Relaxed surfaces of Tl2CdGeTe4 (I-42m)

Miller indices refer to the conventional cell with roughly a = 8.4 Å, c = 7.1 Å. A slab's termination, or an adsorbate's site, needn't be the most stable one. Unless it was free, the lattice is the bulk crystal's, which may come from another functional.

A (110) slab (3 Cd, 3 Ge, 12 Te and 6 Tl atoms), relaxed in r2SCAN+rVV10:
24
Lattice="6.9463 0 0 -3.3159 6.1038 0 0 0 32.3103" pbc="T T F"
Tl -0.595 4.743 7.58
Te 0.684 1.344 8.082
Cd 1.843 2.972 10.105
Te 4.605 3.698 10.113
Ge 6.909 0.012 10.187
Te 1.01 5.727 10.271
Te 0.828 1.371 12.25
Tl 4.403 1.537 13.198
Tl -0.756 4.56 13.15
Te 2.61 4.42 14.076
Te 2.786 0.619 16.155
Te -0.796 2.721 16.155
Ge 1.802 3.047 16.155
Cd 3.635 6.084 16.155
Te 2.61 4.42 18.234
Tl 4.403 1.537 19.112
Tl -0.756 4.56 19.16
Te 0.828 1.371 20.06
Te 1.01 5.727 22.039
Ge 6.909 0.012 22.124
Cd 1.843 2.972 22.205
Te 4.605 3.698 22.198
Te 0.684 1.344 24.228
Tl -0.595 4.743 24.73

A (110) slab (3 Cd, 3 Ge, 12 Te and 6 Tl atoms), relaxed in r2SCAN+rVV10 with the first 11 atoms held:
24
Lattice="6.9463 0 0 -3.3159 6.1038 0 0 0 31.4031" pbc="T T F"
Te 0.816 1.372 12.263
Tl 4.381 1.526 13.17
Tl -0.75 4.578 13.17
Te 2.631 4.423 14.077
Cd 0 0 16.155
Te 2.785 0.618 16.155
Te -0.786 2.743 16.155
Ge 1.815 3.052 16.155
Te 2.631 4.423 18.233
Tl 4.381 1.526 19.14
Tl -0.75 4.578 19.14
Tl 4.309 1.58 7.529
Tl -0.668 4.541 7.529
Te 0.796 1.338 7.957
Te 4.588 3.55 10.09
Te 0.929 5.726 10.09
Ge 3.621 6.087 10.141
Cd 1.771 2.978 10.166
Te 0.8 1.344 19.865
Ge 3.584 6.025 21.912
Te 4.556 3.599 21.982
Te 0.988 5.722 21.982
Cd 1.766 2.97 22.127
Te 0.714 1.2 23.997

A (100) slab (3 Cd, 3 Ge, 12 Te and 6 Tl atoms), relaxed in r2SCAN+rVV10:
24
Lattice="7.1018 0 0 0 8.443 0 0 0 25.7815" pbc="T T F"
Te 1.998 1.476 7.219
Te 5.104 6.967 7.219
Cd 0 0 8.564
Ge 3.551 0 8.669
Tl 0 4.221 8.795
Tl 3.551 4.221 8.836
Te 5.17 1.46 10.155
Te 1.931 6.983 10.155
Te 1.59 2.759 11.407
Te 5.512 5.684 11.407
Tl 0 0 12.891
Tl 3.551 0 12.891
Ge 0 4.221 12.891
Cd 3.551 4.221 12.891
Te 5.512 2.759 14.375
Te 1.59 5.684 14.375
Te 1.931 1.46 15.627
Te 5.17 6.983 15.627
Tl 3.551 4.221 16.945
Tl 0 4.221 16.987
Ge 3.551 0 17.113
Cd 0 0 17.218
Te 5.104 1.476 18.563
Te 1.998 6.967 18.563

A (310) slab (4 Cd, 4 Ge, 16 Te and 8 Tl atoms), relaxed in r2SCAN+rVV10 with the first 10 atoms held:
32
Lattice="7.1018 0 0 -3.5509 13.3495 0 0 0 26.1267" pbc="T T F"
Ge 0 0 11.728
Cd 3.551 0 11.728
Te 1.955 6.269 12.54
Te 1.596 1.859 12.658
Tl 0 9.345 13.063
Tl 3.551 9.345 13.063
Te 5.147 3.481 13.469
Te 1.955 12.42 13.587
Cd 0 5.34 14.398
Ge 3.551 5.34 14.398
Te -1.57 8.937 7.095
Tl 3.576 11.562 7.913
Te 1.493 6.07 8.002
Tl 0.031 11.93 8.108
Cd 3.526 7.824 8.81
Ge -0.039 7.925 8.94
Te 5.537 0.877 9.81
Te 1.595 9.775 9.886
Tl 3.535 4.104 10.578
Tl -0.008 4.157 10.627
Te -1.969 11.482 10.73
Te -1.675 7.099 10.81
Te -1.604 11.642 15.01
Te 5.15 7.192 15.262
Tl 3.447 1.317 15.604
Tl -0.042 0.97 15.8
Te 1.589 8.855 15.95
Te 1.972 4.402 16.2
Ge 0.011 10.719 16.907
Cd 3.561 10.581 17.078
Te 1.605 12.572 17.825
Te -1.49 9.876 18.769

A (321) slab (5 Cd, 5 Ge, 20 Te and 10 Tl atoms), relaxed in r2SCAN+rVV10 with the first 16 atoms held:
40
Lattice="6.9463 0 0 2.1297 16.3857 0 0 0 24.9418" pbc="T T F"
Te 8.231 15.628 10.521
Tl 4.381 6.859 10.747
Cd 5.446 15.052 10.747
Te 5.947 3.543 11.07
Te 7.762 7.046 11.648
Tl 2.566 4.017 11.859
Ge 3.63 12.21 11.859
Te 7.975 11.922 11.971
Te 4.601 9.943 12.745
Tl 0.75 1.175 12.971
Cd 1.815 9.368 12.971
Te 4.446 14.244 13.294
Te 4.132 1.362 13.872
Ge 6.946 6.526 14.083
Tl 8.011 14.718 14.083
Te 4.345 6.238 14.195
Te 5.785 1.958 7.18
Te 6.101 6.877 7.584
Tl 3 15.817 7.66
Ge 1.588 7.129 8.165
Te 2.746 4.896 8.275
Cd 6.895 4.23 8.427
Te 2.687 9.299 8.651
Tl 8.052 12.612 8.783
Te 4.41 12.712 9.413
Ge 5.106 1.525 9.625
Te 2.511 1.22 9.81
Tl 6.294 9.647 9.76
Te 0.963 4.264 14.959
Cd 5.143 3.63 15.269
Tl 6.049 11.985 15.382
Te 7.694 8.589 15.493
Tl 3.975 9.262 16.127
Te 2.33 12.035 16.17
Ge 3.23 0.879 16.302
Te 0.651 0.608 16.405
Cd 3.652 14.331 16.695
Tl 2.71 5.738 17.187
Te 6.36 15.014 17.156
Te 4.091 2.863 17.754
